Relaxed structures: Fd-3m Ti2C(100) on Fm-3m LuS(100)

2 cells of Ti2C(100) on 5 of LuS(100), with [010] along [01-3]; the film is strained by −2.0% and −2.0% in the plane and +2.1% along its normal. The learned potential PET-MAD placed the film on the substrate, for up to three pairs of terminations. DFT then relaxed up to 6 Å on each side of the interface, with the rest of the substrate held and the rest of the film rigid, and the same atoms of each slab alone.

The interface (24 C, 25 Lu, 25 S and 48 Ti atoms), relaxed in r2SCAN+rVV10:
122
Lattice="3.7756 7.5511 0 -7.5511 3.7756 0 0 0 38.4" pbc="T T F"
S -1.885 1.886 6.973
S -5.661 5.662 6.973
S -1.885 5.662 6.973
S 1.89 5.662 6.973
S -1.885 9.438 6.973
Lu -3.773 3.772 7.294
Lu 0.002 3.772 7.294
Lu -3.773 7.548 7.294
Lu 0.002 7.548 7.294
Lu -3.773 11.324 7.294
Lu -1.887 1.887 9.796
Lu -5.663 5.663 9.796
Lu -1.887 5.663 9.796
Lu 1.888 5.663 9.796
Lu -1.887 9.439 9.796
S 0 0.001 9.857
S -3.776 3.776 9.857
S 0 3.776 9.857
S -3.776 7.552 9.857
S 0 7.552 9.857
Lu 0 0 12.492
S -1.888 1.888 12.492
Lu -3.776 3.776 12.492
Lu 0 3.776 12.492
S -5.663 5.663 12.492
S -1.888 5.663 12.492
S 1.888 5.663 12.492
Lu -3.776 7.551 12.492
Lu 0 7.551 12.492
S -1.888 9.439 12.492
S -3.794 3.763 15.18
S -0.033 3.751 15.178
Lu -5.695 5.648 15.184
Lu 1.853 5.632 15.158
Lu -1.902 5.662 15.16
S -3.8 7.535 15.169
S -0.018 7.541 15.186
S 3.742 7.531 15.177
Lu -1.902 9.42 15.187
Lu -1.919 1.87 15.283
S 1.869 5.55 17.771
S -5.84 5.65 17.796
S -1.948 5.691 17.772
Lu -3.801 7.522 17.847
S -1.811 9.398 17.802
Lu -0.158 3.759 17.87
Lu 0.062 7.474 17.887
Lu -3.902 3.903 17.959
Lu -3.774 11.148 17.954
S -1.952 1.855 18.099
C -4.281 4.1 20.302
Ti -6.117 5.197 20.287
Ti -1.669 9.853 20.284
C -3.505 10.943 20.293
Ti -2.406 3.267 20.636
C -1.454 5.082 20.596
Ti -3.338 5.987 20.608
C 1.174 6.207 20.552
Ti 2.165 8.012 20.613
Ti -4.486 9.065 20.568
Ti 0.388 4.316 20.811
Ti -0.669 6.972 20.802
Ti -4.375 4.196 22.522
Ti -3.442 10.839 22.51
C -2.519 3.262 22.73
Ti -1.605 5.121 22.727
C -3.446 6.08 22.708
Ti 1.341 6.146 22.699
C 2.253 8.002 22.716
C -4.375 8.958 22.687
Ti -0.631 2.305 22.812
Ti -5.271 7.044 22.786
Ti -2.551 7.996 22.789
Ti 0.364 8.957 22.807
Ti -2.492 3.225 24.837
Ti -3.466 6.135 24.82
Ti 2.22 8.03 24.829
Ti -4.36 8.904 24.812
C -0.61 2.322 24.915
C -5.322 7.048 24.906
C -2.504 7.99 24.908
C 0.338 8.934 24.913
Ti 0.356 4.163 24.989
Ti -6.28 5.188 24.99
Ti -0.628 7.097 24.987
Ti -1.544 9.846 24.99
Ti -0.575 2.338 27.024
Ti -5.362 7.033 27.024
Ti -2.463 8.001 27.024
Ti 0.302 8.921 27.024
C 0.337 4.21 27.112
C -6.273 5.159 27.109
C -0.61 7.047 27.109
C -1.55 9.873 27.112
Ti -4.42 4.201 27.177
Ti -1.515 5.171 27.177
Ti 1.244 6.089 27.177
Ti -3.403 10.834 27.177
Ti 0.323 4.251 29.233
Ti -6.261 5.124 29.232
Ti -0.598 7.011 29.232
Ti -1.565 9.914 29.233
Ti -2.504 3.295 29.321
C -4.378 4.215 29.28
C -1.56 5.157 29.28
Ti -3.436 6.082 29.322
C 1.285 6.103 29.28
Ti 2.227 7.97 29.322
Ti -4.392 8.958 29.321
C -3.448 10.82 29.28
Ti -0.675 2.305 31.364
Ti -4.327 4.234 31.358
Ti -1.614 5.139 31.358
Ti 1.337 6.121 31.358
Ti -5.265 7.069 31.366
Ti -2.562 7.969 31.364
Ti 0.398 8.957 31.366
Ti -3.502 10.802 31.358
C -2.496 3.267 31.537
C -3.444 6.106 31.54
C 2.219 7.993 31.54
C -4.383 8.93 31.537

The strained slab of Fd-3m Ti2C(100) alone (24 C and 48 Ti atoms), relaxed in r2SCAN+rVV10:
72
Lattice="3.7756 7.5511 0 -7.5511 3.7756 0 0 0 25.6" pbc="T T F"
C -4.445 4.178 7.234
C -1.597 5.127 7.234
C 1.218 6.065 7.234
C -3.484 10.79 7.234
Ti -2.571 3.301 7.433
Ti 0.254 4.267 7.432
Ti -6.296 5.038 7.432
Ti -3.472 6.004 7.433
Ti -0.633 6.926 7.432
Ti 2.192 7.892 7.433
Ti -4.458 8.964 7.433
Ti -1.634 9.93 7.432
Ti -4.416 4.187 9.43
Ti -1.626 5.117 9.43
Ti 1.248 6.075 9.43
Ti -3.514 10.78 9.43
C -2.554 3.249 9.516
C -3.489 6.055 9.515
C 2.175 7.943 9.515
C -4.441 8.913 9.516
Ti -0.712 2.276 9.563
Ti -5.33 7.029 9.563
Ti -2.6 7.939 9.563
Ti 0.333 8.917 9.563
Ti -2.535 3.195 11.616
Ti -3.507 6.11 11.616
Ti 2.157 7.998 11.616
Ti -4.423 8.858 11.616
C -0.662 2.292 11.689
C -5.38 7.012 11.69
C -2.55 7.955 11.689
C 0.284 8.9 11.69
Ti 0.298 4.134 11.781
Ti -6.34 5.17 11.78
Ti -0.677 7.058 11.78
Ti -1.589 9.797 11.781
Ti -0.628 2.304 13.812
Ti -5.414 6.999 13.813
Ti -2.516 7.968 13.812
Ti 0.249 8.887 13.813
C 0.285 4.176 13.901
C -6.326 5.125 13.898
C -0.662 7.013 13.898
C -1.603 9.839 13.901
Ti -4.473 4.168 13.966
Ti -1.568 5.137 13.966
Ti 1.191 6.055 13.966
Ti -3.456 10.8 13.966
Ti 0.27 4.217 16.022
Ti -6.314 5.09 16.021
Ti -0.651 6.978 16.021
Ti -1.618 9.88 16.022
Ti -2.557 3.261 16.11
C -4.431 4.182 16.069
C -1.613 5.123 16.069
Ti -3.489 6.048 16.111
C 1.232 6.069 16.069
Ti 2.175 7.936 16.111
Ti -4.445 8.924 16.11
C -3.5 10.786 16.069
Ti -4.379 4.2 18.147
Ti -1.667 5.105 18.146
Ti 1.284 6.087 18.147
Ti -3.555 10.768 18.146
Ti -0.727 2.272 18.153
Ti -5.318 7.035 18.154
Ti -2.615 7.935 18.153
Ti 0.346 8.923 18.154
C -2.548 3.233 18.326
C -3.497 6.072 18.329
C 2.167 7.96 18.329
C -4.436 8.896 18.326
